Relaxed structures: Fm-3m Al(111) on Pnnm In4Se3(010)

15 cells of Al(111) on 2 of In4Se3(010), with [10-1] along [001]; the film is strained by +1.6% and −3.2% in the plane and +0.9% along its normal. The learned potential PET-MAD placed the film on the substrate, for up to three pairs of terminations. DFT then relaxed up to 6 Å on each side of the interface, with the rest of the substrate held and the rest of the film rigid, and the same atoms of each slab alone.

The interface (Al90In48Se36), relaxed in r2SCAN+rVV10:
174
Lattice="-8.1703 0 0 -4.0851 -12.3722 0 0 0 53.76" pbc="T T F"
Se -8.173 -4.223 7.311
Se -4.088 -4.223 7.311
In -8.172 -1.355 7.679
In -4.087 -1.355 7.679
In -6.132 -4.483 8.941
In -2.047 -4.483 8.941
Se -6.128 -1.929 9.985
Se -2.043 -1.929 9.985
In -6.12 -5.865 11.353
In -2.035 -5.865 11.353
Se -10.204 -10.628 11.837
Se -6.119 -10.628 11.837
In -8.171 -1.938 11.813
In -4.086 -1.938 11.813
Se -8.165 -4.492 12.6
Se -4.08 -4.492 12.6
In -10.215 -8.221 12.886
In -6.13 -8.221 12.886
In -8.159 -11.85 13.134
In -4.074 -11.85 13.134
Se -8.17 -8.053 14.64
Se -4.085 -8.053 14.64
In -6.128 -4.882 14.996
In -2.043 -4.882 14.996
Se -6.128 -1.928 15.004
Se -2.043 -1.928 15.004
In -8.17 -10.593 15.602
In -4.085 -10.593 15.602
In -8.17 -1.779 16.675
In -4.085 -1.779 16.675
Se -10.213 -10.444 17.273
Se -6.128 -10.444 17.273
In -10.213 -7.49 17.281
In -6.128 -7.49 17.281
Se -8.17 -4.319 17.637
Se -4.085 -4.319 17.637
In -8.17 -0.316 19.029
In -4.085 -0.316 19.029
In -6.128 -4.196 19.394
In -2.043 -4.196 19.394
Se -8.17 -7.907 19.668
Se -4.085 -7.907 19.668
Se -6.128 -1.721 20.332
Se -2.043 -1.721 20.332
In -8.17 -10.382 20.605
In -4.085 -10.382 20.605
In -10.213 -6.502 20.971
In -6.128 -6.502 20.971
Se -10.213 -10.506 22.362
Se -6.128 -10.506 22.362
Se -8.17 -4.258 22.727
Se -4.085 -4.258 22.727
In -8.17 -1.304 22.719
In -4.085 -1.304 22.719
In -10.213 -7.965 23.324
In -6.128 -7.965 23.324
In -6.128 -4.407 24.397
In -2.043 -4.407 24.397
In -8.17 -11.068 25.003
In -4.085 -11.068 25.003
Se -8.17 -8.114 24.995
Se -4.085 -8.114 24.995
Se -6.128 -1.867 25.36
Se -2.043 -1.867 25.36
In -6.144 -5.653 26.892
In -2.032 -5.655 26.892
In -4.086 -2.077 27.073
In -8.171 -2.029 27.099
Se -10.232 -10.534 27.374
Se -6.132 -10.53 27.363
Se -8.172 -4.382 28.213
Se -4.087 -4.412 28.204
In -8.176 -12.018 28.44
In -10.223 -8.021 28.375
In -6.15 -8.021 28.372
In -4.101 -11.976 28.531
Se -8.184 -8.108 30.168
Se -4.103 -7.906 30.156
In -8.2 -10.702 30.846
In -4.122 -10.447 30.845
In -10.006 -6.065 32.314
In -6.664 -6.033 32.29
Se -10.253 -10.701 32.536
Se -6.164 -10.661 32.559
Al -11.022 -11.995 34.81
Al -5.569 -12.009 34.779
Al -9.656 -9.483 34.774
Al -6.945 -9.479 34.812
Al -8.301 -7.027 34.762
Al -5.567 -7.042 34.849
Al -4.207 -4.53 34.796
Al -8.29 -2.032 34.83
Al -2.868 -7.055 34.871
Al -6.924 -4.472 34.872
Al -1.485 -4.475 34.862
Al -5.566 -2.057 34.873
Al -2.853 -2.056 34.855
Al -8.293 -12.005 35.004
Al -4.211 -9.494 35.033
Al -4.197 -11.154 37.242
Al -9.655 -11.114 37.202
Al -6.904 -11.117 37.205
Al -10.993 -8.659 37.242
Al -8.282 -8.652 37.21
Al -5.572 -8.655 37.241
Al -9.637 -6.196 37.189
Al -6.922 -6.2 37.195
Al -4.197 -6.186 37.193
Al -8.28 -3.708 37.216
Al -5.558 -3.705 37.205
Al -2.832 -3.706 37.199
Al -6.922 -1.23 37.228
Al -4.194 -1.236 37.248
Al -1.468 -1.234 37.221
Al -10.98 -10.326 39.549
Al -8.257 -10.326 39.549
Al -5.534 -10.326 39.549
Al -9.619 -7.851 39.549
Al -6.895 -7.851 39.549
Al -4.172 -7.851 39.549
Al -8.257 -5.377 39.549
Al -5.534 -5.377 39.549
Al -2.81 -5.377 39.549
Al -6.895 -2.903 39.549
Al -4.172 -2.903 39.549
Al -1.448 -2.903 39.549
Al -8.257 -0.428 39.549
Al -5.534 -0.428 39.549
Al -2.81 -0.428 39.549
Al -10.98 -11.976 41.866
Al -8.257 -11.976 41.866
Al -5.534 -11.976 41.866
Al -9.619 -9.501 41.866
Al -6.895 -9.501 41.866
Al -4.172 -9.501 41.866
Al -8.257 -7.027 41.866
Al -5.534 -7.027 41.866
Al -2.81 -7.027 41.866
Al -9.619 -4.552 41.866
Al -6.895 -4.552 41.866
Al -4.172 -4.552 41.866
Al -8.257 -2.078 41.866
Al -5.534 -2.078 41.866
Al -2.81 -2.078 41.866
Al -9.614 -11.117 44.175
Al -6.891 -11.117 44.175
Al -4.168 -11.117 44.175
Al -10.976 -8.643 44.175
Al -8.253 -8.643 44.175
Al -5.529 -8.643 44.175
Al -9.614 -6.168 44.175
Al -6.891 -6.168 44.175
Al -4.168 -6.168 44.175
Al -8.253 -3.694 44.175
Al -5.529 -3.694 44.175
Al -2.806 -3.694 44.175
Al -6.891 -1.22 44.175
Al -4.168 -1.22 44.175
Al -1.444 -1.22 44.175
Al -10.976 -10.269 46.507
Al -8.253 -10.269 46.507
Al -5.529 -10.269 46.507
Al -9.614 -7.795 46.507
Al -6.891 -7.795 46.507
Al -4.168 -7.795 46.507
Al -8.253 -5.32 46.507
Al -5.529 -5.32 46.507
Al -2.806 -5.32 46.507
Al -6.891 -2.846 46.507
Al -4.168 -2.846 46.507
Al -1.444 -2.846 46.507
Al -8.253 -0.371 46.507
Al -5.529 -0.371 46.507
Al -2.806 -0.371 46.507

The strained slab of Fm-3m Al(111) alone (Al90), relaxed in r2SCAN+rVV10:
90
Lattice="-8.1703 0 0 -4.0851 -12.3722 0 0 0 25.6" pbc="T T F"
Al -11.044 -11.936 6.95
Al -8.32 -11.936 6.95
Al -5.597 -11.936 6.95
Al -9.682 -9.462 6.95
Al -6.958 -9.462 6.949
Al -4.235 -9.462 6.949
Al -8.32 -6.988 6.95
Al -5.597 -6.987 6.95
Al -2.873 -6.987 6.95
Al -6.959 -4.513 6.949
Al -4.235 -4.512 6.95
Al -1.512 -4.513 6.949
Al -8.32 -2.039 6.949
Al -5.597 -2.038 6.949
Al -2.873 -2.038 6.949
Al -9.676 -11.095 9.311
Al -6.953 -11.095 9.311
Al -4.229 -11.095 9.311
Al -8.314 -8.621 9.311
Al -5.591 -8.621 9.311
Al -2.868 -8.621 9.311
Al -9.676 -6.146 9.311
Al -6.953 -6.146 9.311
Al -4.229 -6.146 9.311
Al -8.315 -3.672 9.311
Al -5.591 -3.672 9.311
Al -2.868 -3.672 9.311
Al -6.953 -1.198 9.311
Al -4.229 -1.198 9.311
Al -1.506 -1.198 9.311
Al -11.026 -10.261 11.641
Al -8.303 -10.261 11.641
Al -5.58 -10.261 11.641
Al -9.665 -7.787 11.641
Al -6.941 -7.787 11.641
Al -4.218 -7.787 11.641
Al -8.303 -5.312 11.641
Al -5.58 -5.312 11.641
Al -2.856 -5.312 11.641
Al -6.941 -2.838 11.641
Al -4.218 -2.838 11.641
Al -1.494 -2.838 11.641
Al -5.58 -0.363 11.641
Al -2.856 -0.363 11.641
Al -0.133 -0.363 11.641
Al -11.026 -11.911 13.958
Al -8.303 -11.911 13.958
Al -5.58 -11.911 13.958
Al -9.665 -9.436 13.958
Al -6.941 -9.436 13.958
Al -4.218 -9.436 13.958
Al -8.303 -6.962 13.958
Al -5.58 -6.962 13.958
Al -2.856 -6.962 13.958
Al -6.941 -4.487 13.958
Al -4.218 -4.487 13.958
Al -1.494 -4.487 13.958
Al -8.303 -2.013 13.958
Al -5.58 -2.013 13.958
Al -2.856 -2.013 13.958
Al -9.66 -11.052 16.267
Al -6.937 -11.052 16.267
Al -4.213 -11.052 16.267
Al -8.299 -8.578 16.267
Al -5.575 -8.578 16.267
Al -2.852 -8.578 16.267
Al -9.66 -6.104 16.267
Al -6.937 -6.104 16.267
Al -4.213 -6.104 16.267
Al -8.299 -3.629 16.267
Al -5.575 -3.629 16.267
Al -2.852 -3.629 16.267
Al -6.937 -1.155 16.267
Al -4.213 -1.155 16.267
Al -1.49 -1.155 16.267
Al -11.022 -10.204 18.599
Al -8.299 -10.204 18.599
Al -5.575 -10.204 18.599
Al -9.66 -7.73 18.599
Al -6.937 -7.73 18.599
Al -4.213 -7.73 18.599
Al -8.299 -5.255 18.599
Al -5.575 -5.255 18.599
Al -2.852 -5.255 18.599
Al -6.937 -2.781 18.599
Al -4.213 -2.781 18.599
Al -1.49 -2.781 18.599
Al -5.575 -0.306 18.599
Al -2.852 -0.306 18.599
Al -0.128 -0.306 18.599
